Relaxed crystal structures

Ag2UO4 (Cmce), relaxed in r2SCAN:
{"group": "Cmce", "cell": {"a": 5.98, "b": 12.566, "c": 5.492}, "sites": [["Ag", "8f", 0, 0.1988, 0.43], ["U", "4a", 0, 0, 0], ["O", "8e", 0.25, 0.0654, 0.25], ["O", "8f", 0, 0.1316, 0.8198]]}

Tl2U2O7 (Imma), relaxed in r2SCAN:
{"group": "Imma", "cell": {"a": 8.161, "b": 11.226, "c": 8.456}, "sites": [["Tl", "4a", 0, 0, 0], ["Tl", "4d", 0.25, 0.25, 0.75], ["U", "4c", 0.25, 0.25, 0.25], ["U", "4b", 0, 0, 0.5], ["O", "4e", 0, 0.25, 0.1732], ["O", "8h", 0, 0.4185, 0.6929], ["O", "16j", 0.1967, 0.3789, 0.4157]]}

Tl4CaU3O12 (Im-3m), relaxed in r2SCAN:
{"group": "Im-3m", "cell": {"a": 8.67}, "sites": [["Tl", "8c", 0.25, 0.25, 0.25], ["Ca", "2a", 0, 0, 0], ["U", "6b", 0, 0.5, 0.5], ["O", "12d", 0.25, 0, 0.5], ["O", "12e", 0.2751, 0, 0]]}

Tl4PbU3O12 (Im-3m), relaxed in r2SCAN:
{"group": "Im-3m", "cell": {"a": 8.78}, "sites": [["Tl", "8c", 0.25, 0.25, 0.25], ["Pb", "2a", 0, 0, 0], ["U", "6b", 0, 0.5, 0.5], ["O", "12d", 0.25, 0, 0.5], ["O", "12e", 0.2807, 0, 0]]}

KTl3UO5 (Cm), relaxed in r2SCAN:
{"group": "Cm", "cell": {"a": 13.519, "b": 4.42, "c": 9.432, "beta": 135.74}, "sites": [["U", "2a", 0, 0, 0], ["O", "2a", 0.5005, 0, -0.004], ["O", "2a", 0.1565, 0, 0.0203], ["O", "2a", 0.8522, 0, 0.6809], ["O", "2a", 0.8423, 0, 0.9796], ["O", "2a", 0.1489, 0, 0.3165], ["K", "2a", 0.7994, 0, 0.2126], ["Tl", "2a", 0.4085, 0, 0.6117], ["Tl", "2a", 0.1969, 0, 0.7969], ["Tl", "2a", 0.5973, 0, 0.4045]]}

NaTl7U2O10 (P1), relaxed in r2SCAN:
{"group": "P1", "cell": {"a": 7.002, "b": 7.022, "c": 8.758, "alpha": 108.17, "beta": 108.16, "gamma": 84.52}, "sites": [["U", "1a", 0, 0, 0], ["U", "1a", 0.0001, -0.0008, 0.4987], ["O", "1a", 0.0026, 0.0209, 0.2538], ["O", "1a", 0.9999, 0.9895, 0.7484], ["O", "1a", 0.0265, 0.3046, 0.0799], ["O", "1a", 0.0181, 0.3018, 0.5812], ["O", "1a", 0.6919, 0.0225, 0.9287], ["O", "1a", 0.69, 0.0128, 0.425], ["O", "1a", 0.9751, 0.6915, 0.9231], ["O", "1a", 0.9878, 0.6983, 0.4132], ["O", "1a", 0.3074, 0.9707, 0.0685], ["O", "1a", 0.3113, 0.9844, 0.5732], ["Na", "1a", 0.1087, 0.3784, 0.3713], ["Tl", "1a", 0.2151, 0.4041, 0.9053], ["Tl", "1a", 0.588, 0.2057, 0.2008], ["Tl", "1a", 0.5962, 0.212, 0.6997], ["Tl", "1a", 0.7844, 0.5924, 0.0914], ["Tl", "1a", 0.7905, 0.6042, 0.6024], ["Tl", "1a", 0.3999, 0.7781, 0.3008], ["Tl", "1a", 0.3975, 0.7837, 0.7893]]}

KTl7U2O10 (P1), relaxed in r2SCAN:
{"group": "P1", "cell": {"a": 7.058, "b": 7.118, "c": 8.702, "alpha": 107.8, "beta": 107.91, "gamma": 84.39}, "sites": [["U", "1a", 0, 0, 0], ["U", "1a", -0.0012, 0.0028, 0.5003], ["O", "1a", -0.0238, 0.0342, 0.2489], ["O", "1a", 0.0213, 0.9696, 0.7511], ["O", "1a", 0.018, 0.2979, 0.06], ["O", "1a", 0.0113, 0.2992, 0.5967], ["O", "1a", 0.6899, 0.0218, 0.9159], ["O", "1a", 0.6921, 0.0153, 0.4384], ["O", "1a", 0.98, 0.6981, 0.9345], ["O", "1a", 0.9896, 0.7092, 0.4076], ["O", "1a", 0.3076, 0.9803, 0.0866], ["O", "1a", 0.3054, 0.9967, 0.5598], ["K", "1a", 0.2001, 0.3821, 0.3945], ["Tl", "1a", 0.2175, 0.4095, 0.9106], ["Tl", "1a", 0.607, 0.2037, 0.2003], ["Tl", "1a", 0.5966, 0.2162, 0.706], ["Tl", "1a", 0.7874, 0.5915, 0.0947], ["Tl", "1a", 0.7997, 0.6061, 0.6062], ["Tl", "1a", 0.4107, 0.7856, 0.3037], ["Tl", "1a", 0.397, 0.7977, 0.7979]]}

NaTl7U2O10 (P1), relaxed in r2SCANh:
{"group": "P1", "cell": {"a": 6.991, "b": 7.009, "c": 8.746, "alpha": 108.16, "beta": 108.15, "gamma": 84.52}, "sites": [["U", "1a", 0, 0, 0], ["U", "1a", 0.0002, -0.0012, 0.4986], ["O", "1a", 0.0016, 0.0206, 0.2532], ["O", "1a", 1.0007, 0.9885, 0.7486], ["O", "1a", 0.0256, 0.3036, 0.079], ["O", "1a", 0.017, 0.2995, 0.5806], ["O", "1a", 0.6931, 0.0219, 0.9283], ["O", "1a", 0.6908, 0.0113, 0.4253], ["O", "1a", 0.9755, 0.6923, 0.9237], ["O", "1a", 0.989, 0.6998, 0.4138], ["O", "1a", 0.3062, 0.9715, 0.0688], ["O", "1a", 0.3108, 0.9846, 0.5727], ["Na", "1a", 0.1061, 0.3775, 0.3703], ["Tl", "1a", 0.2148, 0.4039, 0.9058], ["Tl", "1a", 0.5884, 0.2045, 0.2011], ["Tl", "1a", 0.5957, 0.2111, 0.6988], ["Tl", "1a", 0.7844, 0.5924, 0.0907], ["Tl", "1a", 0.7911, 0.6051, 0.6038], ["Tl", "1a", 0.4, 0.7783, 0.3013], ["Tl", "1a", 0.3967, 0.7848, 0.7894]]}

KTl7U2O10 (Pm), relaxed in r2SCAN:
{"group": "Pm", "cell": {"a": 9.453, "b": 4.4, "c": 9.458, "beta": 89.23}, "sites": [["U", "1a", 0, 0, 0], ["U", "1b", 0.5046, 0.5, 0.5054], ["O", "1b", 0.0008, 0.5, -0.0015], ["O", "1a", 0.5047, 0, 0.5119], ["O", "1a", 0.1553, 0, 0.1404], ["O", "1a", 0.8518, 0, 0.1638], ["O", "1a", 0.8398, 0, 0.8562], ["O", "1a", 0.1494, 0, 0.8379], ["O", "1b", 0.6658, 0.5, 0.6459], ["O", "1b", 0.3597, 0.5, 0.6735], ["O", "1b", 0.3464, 0.5, 0.3675], ["O", "1b", 0.6491, 0.5, 0.3391], ["K", "1b", 0.2987, 0.5, 0.0923], ["Tl", "1b", 0.9085, 0.5, 0.3047], ["Tl", "1b", 0.6983, 0.5, 0.9083], ["Tl", "1b", 0.0987, 0.5, 0.6944], ["Tl", "1a", 0.8108, 0, 0.5939], ["Tl", "1a", 0.4107, 0, 0.8024], ["Tl", "1a", 0.1969, 0, 0.4027], ["Tl", "1a", 0.5975, 0, 0.1984]]}

KTl7U2O10 (Cm), relaxed in r2SCAN:
{"group": "Cm", "cell": {"a": 6.693, "b": 18.915, "c": 6.445, "beta": 107.61}, "sites": [["K", "2a", 0, 0, 0], ["Tl", "2a", 0.4773, 0, 0.4771], ["Tl", "4b", 0.0079, 0.4017, 0.9728], ["Tl", "4b", 0.4869, 0.2009, 0.4867], ["Tl", "4b", 0.4951, 0.3029, 0.9922], ["U", "4b", 0.4817, 0.4055, 0.497], ["O", "2a", 0.1527, 0, 0.6626], ["O", "2a", 0.8178, 0, 0.3225], ["O", "4b", 0.1591, 0.1004, 0.2937], ["O", "4b", 0.1844, 0.1644, 0.7052], ["O", "4b", 0.2748, 0.3353, 0.2949], ["O", "4b", 0.303, 0.4027, 0.7019]]}
